Relaxed point defects in Lu3Al5O12 (Ia-3d)

Each is one defect in a periodic cell, named by the atoms that it adds and removes. Nearby atoms may have rearranged, and its site needn't be the most stable one. Unless it was free, the lattice is the bulk crystal's, which may come from another functional.

N in place of one O atom (Al20Lu12NO47, charge +3, atomic moments summing to 1.5 μB), loosely relaxed in r2SCAN:
80
Lattice="5.9488 5.9488 -5.9488 5.9488 5.9488 5.9488 5.9488 -5.9488 -5.9488" pbc="T T T"
O 11.517 0.682 -10.155
Al 10.395 -0.009 -8.988
Al 8.934 -2.905 -8.913
Al 8.93 2.84 -8.87
Al 14.828 2.946 -8.89
O 13.041 2.348 -8.58
O 9.308 1.162 -8.267
Al 11.861 2.972 -7.439
O 8.33 3.329 -7.148
O 6.649 -4.238 -6.459
O 7.75 -0.331 -6.498
O 12.497 4.22 -6.369
O 11.375 1.753 -6.208
Al 8.953 -1.464 -5.908
Al 5.951 0.021 -5.928
Lu 8.936 1.487 -5.917
Al 8.915 4.474 -5.943
Lu 14.835 4.466 -5.943
Al 17.76 5.875 -5.864
O 6.573 1.781 -5.571
O 10.233 -0.346 -5.282
O 7.705 5.597 -5.317
O 13.646 6.339 -5.331
O 8.289 -2.606 -4.735
O 14.151 2.588 -4.71
O 9.546 3.33 -4.705
Lu 5.925 -2.94 -4.456
Al 5.879 2.951 -4.471
Lu 11.903 3.197 -4.514
O 6.266 -0.62 -4.161
O 11.532 5.371 -4.191
O 8.608 1.199 -3.569
O 15.211 4.765 -3.645
O 9.265 7.144 -3.562
O 7.059 3.617 -3.354
O 4.696 2.344 -3.342
O 13.109 8.348 -3.312
Al 8.709 3 -3.064
Lu 10.321 -0.191 -2.961
Al 7.404 0.016 -2.976
Lu 4.416 0.06 -2.951
Lu 7.427 5.974 -3.035
Al 10.415 5.963 -2.969
Lu 13.38 5.985 -2.966
O 11.476 1.79 -2.811
O 4.675 -2.341 -2.629
O 13.11 3.75 -2.609
O 8.514 -1.209 -2.352
O 9.328 4.674 -2.419
O 2.666 1.3 -2.236
O 5.58 5.313 -1.878
O 6.269 0.672 -1.802
O 11.542 6.557 -1.76
Lu 5.885 2.956 -1.502
Al 11.965 3.036 -1.516
Lu 11.884 8.911 -1.468
O 8.393 2.598 -1.281
O 3.631 3.393 -1.178
O 9.497 8.566 -1.174
O 7.714 6.28 -0.663
O 4.172 -0.353 -0.611
O 10.097 0.373 -0.596
O 11.262 4.136 -0.391
Lu 8.968 4.458 -0.156
Al 5.938 5.876 -0.219
Al 5.947 0.042 -0.024
Al 8.903 1.507 0.008
Al 8.88 7.43 0.028
Lu 3.07 1.516 0.087
O 6.556 4.156 0.283
O 5.325 1.79 0.369
O 11.2 10.101 0.39
O 10.097 6.286 0.62
O 9.464 2.695 1.214
Al 5.963 2.991 1.485
N 7.333 5.728 2.047
O 8.326 4.949 2.184
O 4.73 3.561 2.62
Al 6.973 6.749 3.754
O 6.209 5.281 4.272

N in place of one O atom (Al20Lu12NO47, atomic moments summing to 0.7 μB), loosely relaxed in r2SCAN:
80
Lattice="5.9488 5.9488 -5.9488 5.9488 5.9488 5.9488 5.9488 -5.9488 -5.9488" pbc="T T T"
Al 11.895 -0.001 -11.893
O 11.54 0.622 -10.124
Al 10.404 -0.002 -8.933
Al 8.927 2.969 -8.925
O 13.102 2.364 -8.573
O 9.272 1.194 -8.317
Al 11.901 2.984 -7.446
O 8.306 3.33 -7.147
O 7.731 -0.356 -6.567
O 6.565 -4.179 -6.312
O 11.243 1.79 -6.347
O 12.528 4.174 -6.309
Al 11.889 0.002 -5.982
Lu 8.925 1.487 -5.956
Al 8.929 -1.483 -5.944
Al 5.95 -0.002 -5.949
Al 8.923 4.461 -5.947
Lu 14.868 4.456 -5.934
Al 11.899 5.949 -5.946
O 6.566 1.774 -5.591
O 10.131 -0.354 -5.308
O 7.725 5.594 -5.333
O 13.672 6.307 -5.326
O 8.308 -2.617 -4.752
O 14.237 2.587 -4.739
O 9.535 3.331 -4.746
Lu 5.953 -2.974 -4.468
Al 5.947 2.973 -4.462
Lu 11.865 2.997 -4.464
O 6.314 -0.618 -4.176
N 12.315 0.688 -4.203
O 11.535 5.347 -4.171
O 8.565 1.202 -3.598
O 15.225 4.741 -3.603
O 9.279 7.151 -3.591
O 4.748 2.352 -3.335
O 7.145 3.594 -3.333
O 13.095 8.307 -3.335
Lu 4.472 -0.009 -2.975
Al 7.439 0.004 -2.977
Lu 10.385 -0.004 -2.953
Al 2.97 2.966 -2.968
Al 8.917 2.977 -2.969
Lu 7.438 5.949 -2.979
Lu 13.379 5.943 -2.973
Al 10.405 5.952 -2.969
O 4.757 -2.352 -2.631
O 10.676 2.363 -2.604
O 13.093 3.593 -2.618
O 8.576 -1.189 -2.354
O 9.275 4.752 -2.352
O 2.651 1.192 -2.316
O 6.31 0.616 -1.776
O 5.585 5.325 -1.79
O 11.539 6.568 -1.772
Lu 5.946 2.97 -1.488
Al 11.894 2.971 -1.491
Lu 11.898 8.915 -1.488
O 8.295 2.613 -1.199
O 3.595 3.34 -1.199
O 9.541 8.571 -1.195
O 4.183 -0.37 -0.614
O 10.118 0.351 -0.616
O 7.723 6.313 -0.638
O 11.282 4.173 -0.357
Lu 2.988 1.486 0.004
Al 8.92 1.485 -0.002
Lu 8.913 4.461 0
Al 8.925 7.432 -0.004
O 6.569 4.162 0.34
O 5.324 1.775 0.355
O 11.278 10.122 0.358
O 10.12 6.3 0.618
O 9.543 2.616 1.193
Al 5.949 2.976 1.482
O 8.584 4.739 2.368
O 4.75 3.597 2.616
Al 2.977 2.974 2.972
Al 7.472 5.932 3.028
O 6.293 5.314 4.175

N in place of one O atom (Al20Lu12NO47, charge +2, atomic moments summing to 0.7 μB), loosely relaxed in r2SCAN:
80
Lattice="5.9488 5.9488 -5.9488 5.9488 5.9488 5.9488 5.9488 -5.9488 -5.9488" pbc="T T T"
O 11.515 0.603 -10.149
Al 10.375 -0.04 -8.98
Al 8.941 2.968 -8.923
Al 14.844 2.976 -8.902
O 13.096 2.358 -8.568
O 9.272 1.169 -8.335
Al 11.924 2.991 -7.431
O 8.294 3.333 -7.154
O 7.758 -0.348 -6.545
O 6.577 -4.171 -6.304
O 11.268 1.812 -6.289
O 12.596 4.175 -6.279
Al 11.909 0.02 -6.082
Al 5.955 -0.007 -5.951
Lu 8.915 1.501 -5.959
Al 8.918 4.474 -5.97
Lu 14.911 4.555 -5.978
Al 8.965 -1.44 -5.869
O 6.55 1.775 -5.584
O 7.726 5.606 -5.366
O 10.209 -0.304 -5.251
O 13.678 6.335 -5.316
O 8.321 -2.589 -4.713
O 13.74 1.899 -4.69
O 9.499 3.347 -4.75
Lu 5.949 -2.969 -4.464
Al 5.91 2.98 -4.474
Lu 11.7 3.201 -4.482
O 6.297 -0.619 -4.178
O 11.53 5.381 -4.176
O 15.181 4.656 -3.656
O 8.554 1.201 -3.608
O 9.266 7.152 -3.549
O 4.669 2.378 -3.364
O 7.116 3.58 -3.337
O 13.102 8.32 -3.33
Lu 4.49 -0.011 -2.968
Al 7.418 0.019 -2.987
Lu 10.341 -0.033 -2.95
Al 8.888 2.957 -2.98
Lu 7.421 5.905 -3.042
Al 10.399 5.958 -2.953
Lu 13.377 5.975 -2.972
Al 2.993 2.991 -2.772
O 10.737 2.274 -2.673
O 13.099 3.565 -2.67
O 4.762 -2.352 -2.602
O 9.315 4.7 -2.392
O 8.562 -1.168 -2.343
O 2.692 1.222 -2.205
O 6.308 0.644 -1.777
O 5.544 5.307 -1.821
O 11.538 6.585 -1.768
Al 11.907 2.946 -1.506
Lu 5.95 2.993 -1.479
Lu 11.923 8.912 -1.477
O 8.298 2.618 -1.207
O 3.633 3.386 -1.118
O 9.462 8.611 -1.092
O 7.731 6.204 -0.809
O 4.215 -0.379 -0.594
O 10.104 0.377 -0.632
O 11.293 4.166 -0.391
Al 8.892 7.303 -0.134
Al 5.968 0.045 -0.007
Al 11.902 0.026 -0.008
Al 8.915 1.516 0.011
Lu 8.951 4.428 -0.017
Lu 3.019 1.501 0.076
O 11.281 10.147 0.329
O 5.34 1.803 0.368
O 6.559 4.226 0.386
O 10.101 6.286 0.591
O 9.552 2.634 1.2
Al 5.945 3.004 1.508
N 6.891 6.792 1.569
O 8.599 4.759 2.4
O 4.731 3.581 2.664
Al 7.562 5.948 3.138
O 6.265 5.375 4.118

One interstitial H atom (Al20HLu12O48, charge +1), loosely relaxed in r2SCAN:
81
Lattice="5.9488 5.9488 -5.9488 5.9488 5.9488 5.9488 5.9488 -5.9488 -5.9488" pbc="T T T"
O 11.524 0.596 -10.119
Al 8.901 -2.993 -8.892
Al 10.387 -0.035 -8.939
Al 8.935 2.94 -8.914
O 13.098 2.343 -8.551
O 9.273 1.166 -8.294
Al 11.905 2.957 -7.416
O 8.295 3.319 -7.141
O 7.739 -0.364 -6.548
O 6.554 -4.195 -6.303
O 12.517 4.188 -6.304
O 11.297 1.78 -6.244
Al 8.903 4.463 -5.952
Al 8.942 -1.486 -5.92
Al 5.953 -0.023 -5.937
Lu 8.913 1.481 -5.929
Lu 14.856 4.459 -5.943
Al 17.824 5.934 -5.932
O 6.563 1.758 -5.579
O 10.161 -0.352 -5.287
O 7.705 5.584 -5.333
O 13.658 6.301 -5.315
O 8.306 -2.618 -4.735
O 14.148 2.462 -4.733
O 9.504 3.343 -4.736
Al 5.932 2.957 -4.454
Lu 11.733 3.162 -4.457
Lu 5.942 -2.997 -4.449
H 13.21 1.38 -4.431
O 6.299 -0.643 -4.164
O 12.461 0.657 -4.182
O 11.511 5.36 -4.173
O 8.555 1.187 -3.591
O 15.194 4.708 -3.615
O 9.268 7.143 -3.577
O 4.716 2.342 -3.335
O 7.125 3.576 -3.316
O 13.091 8.292 -3.321
Lu 4.468 -0.018 -2.973
Al 7.423 -0.008 -2.971
Al 8.892 2.957 -2.955
Lu 7.431 5.928 -2.987
Lu 13.366 5.954 -2.959
Al 8.915 8.915 -2.97
Lu 10.376 -0.018 -2.949
Al 10.391 5.954 -2.949
O 4.752 -2.386 -2.597
O 10.687 2.317 -2.626
O 13.061 3.582 -2.642
O 8.565 -1.197 -2.348
O 2.613 1.175 -2.31
O 9.281 4.728 -2.349
O 6.296 0.626 -1.779
O 5.569 5.315 -1.783
O 11.533 6.558 -1.758
Al 11.886 2.947 -1.487
Lu 5.926 2.971 -1.478
Lu 11.883 8.901 -1.472
O 8.289 2.602 -1.19
O 3.574 3.331 -1.188
O 9.537 8.573 -1.181
O 4.17 -0.37 -0.613
O 10.098 0.335 -0.615
O 7.722 6.28 -0.644
O 11.282 4.152 -0.354
Al 5.945 5.924 -0.053
Al 5.943 0.024 -0.011
Lu 2.97 1.478 0.026
Al 8.91 1.475 0.01
Lu 8.928 4.433 0.004
Al 8.947 7.392 -0.046
O 5.319 1.78 0.359
O 6.561 4.18 0.374
O 11.261 10.107 0.37
O 10.121 6.278 0.619
O 9.543 2.596 1.206
Al 5.945 2.968 1.497
O 8.585 4.709 2.38
O 4.743 3.588 2.626
Al 7.492 5.856 3.092
O 6.266 5.304 4.175

One interstitial H atom (Al40HLu24O96, charge -1), relaxed in r2SCAN:
161
Lattice="0 0 -11.8976 0 11.8976 0 11.8976 0 0" pbc="T T T"
Al 5.934 0.011 -11.887
Lu 8.944 4.447 -11.888
Al 0.011 5.933 -11.886
Lu 2.869 1.487 -11.792
O 11.237 10.093 -11.561
O 5.345 1.778 -11.529
O 6.57 4.175 -11.537
O 0.625 7.723 -11.548
O 7.723 0.349 -11.274
O 4.196 5.617 -11.291
O 10.126 6.304 -11.276
O 1.732 11.425 -11.337
O 9.528 2.605 -10.702
O 2.414 3.446 -10.655
O 8.298 8.555 -10.702
O 3.608 9.273 -10.71
H 1.487 1.487 -10.41
Lu 0.106 2.868 -10.41
Al 5.951 2.977 -10.401
Lu 5.947 8.925 -10.41
Al 11.895 8.922 -10.42
O 11.425 0.56 -10.166
O 0.369 5.344 -10.119
O 6.317 6.574 -10.119
O 5.6 11.264 -10.11
O 3.447 1.242 -9.484
O 8.569 4.746 -9.544
O 2.626 7.148 -9.547
O 9.255 10.676 -9.53
O 7.149 2.35 -9.273
O 4.779 3.634 -9.26
O 10.697 8.302 -9.283
O 1.196 9.527 -9.292
Lu 1.487 0.106 -9.029
Lu 7.436 -0.001 -8.922
Al 3.001 3 -8.897
Al 8.939 2.964 -8.935
Al 1.497 5.95 -8.921
Al 7.444 5.946 -8.922
Lu 10.426 5.928 -8.932
Lu 4.469 5.958 -8.919
Al 2.963 8.938 -8.933
Al 8.921 8.911 -8.924
Al 4.485 11.883 -8.894
Al 10.387 11.868 -8.909
O 10.706 3.582 -8.576
O 4.746 8.309 -8.564
O 7.146 9.529 -8.56
O 1.243 2.414 -8.451
O 9.273 1.187 -8.29
O 2.638 4.778 -8.263
O 8.575 7.142 -8.299
O 3.321 10.706 -8.315
O 5.618 0.606 -7.702
O 6.318 5.34 -7.713
O 0.36 6.569 -7.723
O 11.551 11.289 -7.731
Lu 0.009 8.944 -7.451
Lu 5.959 2.978 -7.429
Al 11.884 3.003 -7.413
Al 5.945 8.921 -7.433
O 8.309 3.333 -7.152
O 2.353 8.568 -7.151
O 3.635 2.637 -7.119
O 9.546 9.28 -7.148
O 1.779 0.369 -6.553
O 10.123 5.591 -6.571
O 4.185 6.318 -6.558
O 7.727 11.535 -6.555
O 11.265 1.787 -6.299
O 0.607 4.195 -6.28
O 6.572 7.728 -6.301
O 5.327 10.122 -6.306
Al 0.012 0.01 -5.964
Lu 8.925 1.487 -5.951
Al 8.921 4.465 -5.953
Al 2.976 7.443 -5.951
Lu 8.929 7.436 -5.954
Lu 2.966 10.425 -5.969
Al 5.952 0 -5.937
Al 2.977 1.497 -5.948
Lu 2.978 4.469 -5.939
Al 0.001 5.96 -5.946
Al 5.955 5.954 -5.943
Al 8.927 10.407 -5.946
O 6.574 1.779 -5.581
O 5.34 4.184 -5.58
O 11.274 7.729 -5.6
O 0.622 10.125 -5.593
O 4.176 0.36 -5.328
O 7.728 5.596 -5.326
O 1.779 6.316 -5.324
O 10.127 11.538 -5.334
O 9.53 3.337 -4.752
O 3.599 8.574 -4.755
O 8.3 9.275 -4.754
O 2.35 2.625 -4.749
Lu -0.001 2.975 -4.461
Al 5.946 2.975 -4.454
Al -0.001 8.926 -4.469
Lu 5.944 8.929 -4.462
O 0.349 0.624 -4.174
O 11.535 5.342 -4.171
O 5.597 6.572 -4.169
O 6.298 11.274 -4.168
O 8.556 1.195 -3.599
O 3.334 4.746 -3.589
O 9.276 7.144 -3.597
O 2.615 10.696 -3.595
O 4.747 2.353 -3.33
O 7.143 3.598 -3.324
O 1.196 8.298 -3.342
O 10.688 9.532 -3.343
Lu 4.447 0.009 -2.953
Al 2.965 2.963 -2.96
Al 8.911 2.974 -2.977
Lu 1.488 5.947 -2.973
Al 4.465 5.945 -2.977
Lu 7.436 5.943 -2.969
Al 10.408 5.951 -2.97
Al 2.974 8.92 -2.986
Al 8.918 8.917 -2.98
Al 1.478 11.895 -2.976
Al 7.429 11.896 -2.972
Lu 10.403 11.894 -2.984
O 10.677 2.368 -2.643
O 1.188 3.607 -2.625
O 7.144 8.3 -2.622
O 4.75 9.545 -2.617
O 2.606 1.195 -2.37
O 9.281 4.75 -2.352
O 3.337 7.145 -2.368
O 8.555 10.688 -2.366
O 6.304 0.621 -1.772
O 5.592 5.326 -1.775
O 11.539 6.563 -1.771
O 0.337 11.237 -1.804
Lu 5.929 2.965 -1.472
Al 11.868 2.988 -1.51
Al 5.951 8.927 -1.49
Lu 11.894 8.913 -1.494
O 8.302 2.614 -1.201
O 3.584 3.321 -1.192
O 9.533 8.554 -1.21
O 2.368 9.254 -1.221
O 10.094 0.337 -0.66
O 1.788 5.599 -0.633
O 7.73 6.298 -0.623
O 4.167 11.551 -0.608
O 0.56 1.731 -0.472
O 5.342 7.726 -0.363
O 6.564 10.126 -0.359
O 11.289 4.166 -0.347
Al 8.922 1.477 -0.002
Al 3.004 4.484 -0.014
Al 5.961 5.951 0.001
Lu 2.976 7.436 -0.001
Al 8.926 7.428 -0.001
Al 2.989 10.387 -0.029
Lu 8.914 10.403 -0.004
Al 11.871 11.871 -0.026

One interstitial Ag atom (AgAl20Lu12O48, charge +1), loosely relaxed in r2SCAN:
81
Lattice="5.9488 5.9488 -5.9488 5.9488 5.9488 5.9488 5.9488 -5.9488 -5.9488" pbc="T T T"
O 11.545 -0.063 -10.032
Ag 10.645 1.696 -9.533
Al 10.375 -0.568 -8.696
O 13.117 2.4 -8.626
O 9.299 0.714 -8.039
Al 11.923 3.016 -7.458
O 8.376 3.336 -7.195
O 7.656 -0.442 -6.445
O 11.312 1.791 -6.354
O 12.535 4.191 -6.311
O 6.545 -4.125 -6.145
Al 9.014 -1.431 -5.979
Al 8.964 4.466 -5.967
Lu 8.928 1.473 -5.942
Lu 14.861 4.462 -5.948
Al 5.948 5.874 -5.925
Al 11.899 5.949 -5.935
O 6.612 1.8 -5.625
O 7.765 5.6 -5.372
O 10.174 -0.323 -5.304
O 13.646 6.317 -5.309
O 8.497 -2.581 -4.759
O 9.569 3.331 -4.772
O 14.199 2.559 -4.75
Lu 6.373 -2.53 -4.532
Al 5.965 2.983 -4.486
Lu 11.881 2.979 -4.465
O 6.329 -0.429 -4.151
O 12.239 0.675 -4.163
O 11.529 5.319 -4.182
O 15.106 4.615 -3.702
O 8.608 1.218 -3.603
O 9.292 7.151 -3.597
O 7.181 3.57 -3.366
O 4.765 2.384 -3.334
O 13.099 8.302 -3.27
Lu 10.417 0.013 -2.972
Lu 4.473 0.108 -2.97
Al 14.809 2.938 -2.998
Al 8.942 2.977 -3.001
Lu 7.455 5.914 -2.966
Al 10.414 5.947 -2.988
Lu 13.378 5.9 -2.959
Al 8.992 8.916 -2.952
Al 7.477 0.086 -2.926
O 4.786 -2.223 -2.673
O 10.692 2.342 -2.592
O 13.053 3.565 -2.573
O 8.564 -1.183 -2.372
O 9.293 4.745 -2.369
O 2.608 1.266 -2.272
O 11.538 6.573 -1.787
O 6.328 0.648 -1.74
O 5.738 5.187 -1.65
Lu 6.043 2.942 -1.458
Lu 11.865 8.887 -1.484
Al 11.853 2.952 -1.434
O 3.652 3.474 -1.298
O 8.308 2.622 -1.244
O 9.526 8.56 -1.207
O 4.198 -0.338 -0.638
O 7.736 6.325 -0.636
O 10.12 0.394 -0.536
O 11.238 4.206 -0.338
Lu 8.932 4.516 -0.069
Lu 3.007 1.482 0.008
Al 8.855 1.506 -0.013
Al 5.994 5.957 0.036
Al 11.883 6.027 -0.021
Al 8.918 7.444 -0.003
O 11.248 10.029 0.254
O 5.318 1.797 0.374
O 6.636 4.169 0.434
O 10.143 6.352 0.614
O 9.212 2.75 1.187
Al 5.964 2.974 1.512
O 8.546 4.943 2.353
O 4.78 3.606 2.648
Al 8.726 3.28 2.922
Al 7.403 6.075 3.012
O 6.306 5.389 4.189

One interstitial Ag atom (AgAl20Lu12O48, charge +3), loosely relaxed in r2SCAN:
81
Lattice="5.9488 5.9488 -5.9488 5.9488 5.9488 5.9488 5.9488 -5.9488 -5.9488" pbc="T T T"
O 11.362 0.094 -9.973
Al 10.27 -0.921 -8.607
O 12.952 2.479 -8.596
Ag 11.169 1.402 -8.465
O 9.416 0.63 -8.052
O 9.568 -2.305 -7.37
Al 11.931 3.43 -7.427
O 8.419 3.309 -7.209
O 7.678 -0.331 -6.552
O 11.211 2.038 -6.504
O 6.472 -4.162 -6.161
O 12.611 4.326 -6.177
Al 8.938 -1.412 -5.984
Al 8.964 4.459 -5.969
Lu 14.867 4.478 -5.973
Lu 8.882 1.496 -5.891
O 6.605 1.819 -5.627
O 10.185 -0.321 -5.375
O 7.716 5.573 -5.357
O 13.65 6.444 -5.287
O 8.358 -2.588 -4.813
O 14.153 2.505 -4.782
O 9.572 3.337 -4.751
Lu 6.032 -2.641 -4.542
Al 5.973 2.974 -4.483
Lu 11.884 2.991 -4.448
O 6.313 -0.494 -4.221
O 12.218 0.65 -4.225
O 11.522 5.385 -4.158
O 14.995 4.604 -3.783
O 8.6 1.196 -3.613
O 9.193 7.144 -3.583
O 7.215 3.517 -3.358
O 4.753 2.467 -3.317
O 13.19 8.327 -3.297
Al 14.72 2.915 -3.06
Al 7.45 0.045 -2.996
Lu 10.403 -0.016 -2.987
Lu 4.452 0.17 -3.026
Al 8.989 2.939 -2.976
Lu 7.495 5.718 -3.039
Al 10.395 5.991 -2.968
Lu 13.358 5.968 -3.027
O 4.756 -2.095 -2.668
O 10.707 2.291 -2.616
O 13.02 3.555 -2.608
O 8.509 -1.228 -2.416
O 9.329 4.723 -2.365
O 2.579 1.264 -2.284
O 6.318 0.617 -1.778
O 11.531 6.654 -1.81
O 5.777 5.086 -1.674
Al 11.849 2.939 -1.463
Lu 11.904 8.941 -1.494
Lu 6.139 2.861 -1.434
O 8.392 2.617 -1.179
O 9.495 8.592 -1.239
O 7.71 6.284 -0.672
O 4.194 -0.331 -0.611
O 10.112 0.344 -0.611
O 11.263 4.24 -0.42
Al 11.883 6.041 -0.063
Al 8.888 7.439 -0.066
Lu 2.933 1.467 0.018
Lu 8.976 4.502 -0.039
Al 11.863 11.862 -0.018
Al 5.943 0.085 0.057
Al 8.987 1.512 0.071
Al 6.051 5.775 0.068
O 11.281 10.097 0.323
O 5.262 1.823 0.361
O 6.703 4.09 0.436
O 10.137 6.376 0.576
O 9.624 2.653 1.29
Al 5.988 2.936 1.522
O 8.557 4.927 2.287
O 4.777 3.585 2.613
Al 3.026 2.982 2.935
Al 8.866 3.276 2.895
Al 7.399 6.048 2.96
O 6.313 5.365 4.155

One interstitial Ag atom (AgAl20Lu12O48, charge -1), loosely relaxed in r2SCAN:
81
Lattice="5.9488 5.9488 -5.9488 5.9488 5.9488 5.9488 5.9488 -5.9488 -5.9488" pbc="T T T"
Ag 10.67 1.449 -9.536
Al 10.352 -0.691 -8.653
O 13.201 2.546 -8.568
O 9.267 0.607 -7.957
Al 11.86 2.993 -7.515
O 8.388 3.33 -7.2
O 7.621 -0.395 -6.398
O 11.286 1.802 -6.329
O 12.477 4.197 -6.336
O 6.608 -4.097 -6.242
Al 8.98 -1.397 -5.982
Al 8.95 4.484 -5.976
Lu 14.833 4.457 -6.015
Al 5.928 0.111 -5.927
Lu 8.907 1.484 -5.923
O 6.567 1.887 -5.571
O 7.724 5.602 -5.383
O 10.169 -0.328 -5.282
O 13.634 6.335 -5.345
O 8.479 -2.565 -4.776
O 14.183 2.568 -4.791
O 9.572 3.361 -4.778
Lu 6.291 -2.636 -4.524
Lu 11.872 3.005 -4.5
Al 5.903 3.264 -4.485
O 12.246 0.692 -4.166
O 11.508 5.348 -4.194
O 6.318 -0.446 -4.145
O 5.632 5.122 -4.056
O 15.022 4.645 -3.753
O 8.644 1.202 -3.611
O 9.268 7.158 -3.648
O 4.74 2.464 -3.356
O 7.246 3.457 -3.324
O 13.157 8.293 -3.3
Lu 10.441 0.013 -2.959
Lu 4.481 0.136 -2.997
Al 7.481 0.086 -2.951
Al 8.954 2.977 -2.995
Al 14.79 2.965 -3.043
Lu 13.381 5.927 -2.988
Lu 7.325 5.982 -2.981
Al 10.379 5.966 -2.999
O 4.744 -2.104 -2.637
O 10.697 2.367 -2.61
O 13.039 3.595 -2.611
O 8.611 -1.14 -2.367
O 9.259 4.777 -2.37
O 2.621 1.303 -2.307
O 6.327 0.656 -1.761
O 11.528 6.57 -1.792
O 5.737 5.162 -1.587
Lu 6.09 2.94 -1.486
Al 11.859 2.992 -1.458
Lu 11.894 8.815 -1.516
O 3.621 3.554 -1.343
O 9.52 8.505 -1.263
O 8.347 2.612 -1.225
O 4.163 -0.287 -0.623
O 7.712 6.336 -0.632
O 10.127 0.413 -0.542
O 11.229 4.224 -0.357
Lu 8.925 4.53 -0.082
Al 5.932 0.014 -0.007
Lu 2.964 1.512 -0.005
Al 8.895 1.525 0.035
Al 5.981 5.965 0.047
Al 8.907 7.449 -0.036
O 11.107 10.001 -0.006
Al 11.849 11.797 0.04
O 5.326 1.819 0.352
O 6.665 4.176 0.442
O 10.127 6.367 0.612
O 9.244 2.802 1.179
Al 6.005 2.972 1.497
O 8.546 4.959 2.355
O 4.808 3.594 2.628
Al 8.857 3.292 2.915
Al 3.051 2.987 2.972
Al 7.417 6.096 3.004
O 6.329 5.44 4.181

One interstitial Ag atom (AgAl20Lu12O48, atomic moments summing to 0.7 μB), loosely relaxed in r2SCAN:
81
Lattice="5.9488 5.9488 -5.9488 5.9488 5.9488 5.9488 5.9488 -5.9488 -5.9488" pbc="T T T"
O 11.524 -0.177 -10.027
Ag 10.492 1.561 -9.321
Al 10.367 -0.741 -8.657
O 13.139 2.422 -8.62
O 9.287 0.462 -7.881
Al 11.889 3.016 -7.491
O 8.386 3.34 -7.204
O 7.604 -0.429 -6.421
O 11.304 1.798 -6.337
O 12.527 4.191 -6.32
O 6.51 -4.137 -6.164
Al 8.971 -1.409 -5.998
Al 8.964 4.479 -5.979
Lu 14.843 4.47 -5.987
Lu 8.92 1.467 -5.936
Al 5.924 5.872 -5.919
O 6.603 1.814 -5.634
O 7.752 5.607 -5.387
O 10.167 -0.343 -5.29
O 13.647 6.349 -5.335
O 8.434 -2.577 -4.79
O 14.183 2.547 -4.771
O 9.572 3.346 -4.783
Lu 6.215 -2.597 -4.502
Al 5.961 3.02 -4.513
Lu 11.876 2.988 -4.486
O 6.307 -0.434 -4.169
O 12.237 0.674 -4.166
O 11.532 5.328 -4.194
O 15.063 4.611 -3.765
O 8.603 1.218 -3.62
O 9.287 7.16 -3.63
O 7.193 3.558 -3.39
O 4.762 2.45 -3.343
O 13.153 8.309 -3.298
Lu 10.413 0.013 -2.982
Lu 4.476 0.139 -2.984
Al 7.465 0.071 -2.961
Al 14.778 2.943 -3.033
Al 8.94 2.986 -3.022
Lu 7.42 5.949 -2.976
Lu 13.387 5.914 -2.971
Al 10.407 5.962 -3.009
O 4.836 -2.025 -2.631
O 10.685 2.348 -2.611
O 13.044 3.566 -2.585
O 8.572 -1.173 -2.395
O 9.278 4.765 -2.394
O 2.597 1.287 -2.279
O 6.334 0.658 -1.76
O 11.532 6.592 -1.808
O 5.782 5.149 -1.641
Lu 6.084 2.931 -1.457
Lu 11.89 8.884 -1.513
Al 11.844 2.96 -1.446
O 3.653 3.547 -1.357
O 8.317 2.626 -1.266
O 9.521 8.566 -1.237
O 4.184 -0.295 -0.616
O 10.113 0.385 -0.566
O 7.724 6.342 -0.646
O 11.221 4.224 -0.38
Lu 8.93 4.538 -0.099
Al 5.948 0.009 -0.002
Lu 2.974 1.503 0.007
Al 8.887 1.528 -0.017
Al 5.985 5.954 0.032
Al 11.87 6.026 -0.021
Al 8.911 7.457 -0.035
O 11.227 10.019 0.196
O 5.321 1.814 0.36
O 6.659 4.171 0.437
O 10.135 6.375 0.595
O 9.295 2.806 1.115
Al 5.99 2.974 1.504
O 8.554 4.957 2.341
O 4.789 3.595 2.628
Al 8.831 3.297 2.901
Al 3.028 2.983 2.96
Al 7.406 6.075 3.003
O 6.308 5.392 4.178
